Relaxed structures from a DFT study of a free-standing 0.8 nm thick (110) film of CoAl (Pm-3m); 4 atomic layers, with 8.9 N atoms/nm² adsorbed in an ordered layer on the top face

They can include metastable forms, forms that only their symmetry keeps from distorting, and reference structures, such as a clean host or a free molecule. Many lattices were held, and may come from another functional.

A film (4 Al, 4 Co and 1 N atoms), relaxed in PBEsol:
9
Lattice="2.8232 0 0 0 3.9926 0 0 0 21" pbc="T T F"
Al 1.477 0.009 7.407
Co 0.066 2.003 7.632
Co 0.066 0.029 9.511
Al 1.478 2.025 9.554
Al 1.479 0.031 11.463
Co 0.067 2.047 11.575
Co 0.069 0.216 13.376
Al 1.481 2.303 13.859
N 0.07 1.378 14.635

A film (4 Al, 4 Co and 1 N atoms), relaxed in PBEsol:
9
Lattice="2.8232 0 0 0 3.9926 0 0 0 21" pbc="T T F"
Al 1.346 0.029 7.4
Co 2.758 2.029 7.625
Co 2.758 0.017 9.511
Al 1.346 2.01 9.542
Al 1.346 0.011 11.446
Co 2.758 1.997 11.599
Co 2.758 0.029 13.536
Al 1.346 2.132 13.67
N 1.346 0.456 14.544

A film (4 Al, 4 Co and 1 N atoms, net moment 0.7 μB), relaxed in PBEsol:
9
Lattice="2.8232 0 0 0 3.9926 0 0 0 21" pbc="T T F"
Al 1.427 0.22 7.422
Co 0.015 2.219 7.647
Co 0.015 0.204 9.524
Al 1.427 2.2 9.569
Al 1.427 0.199 11.47
Co 0.015 2.176 11.593
Co 0.015 0.029 13.384
Al 1.427 1.936 13.877
N 0.015 2.854 14.642
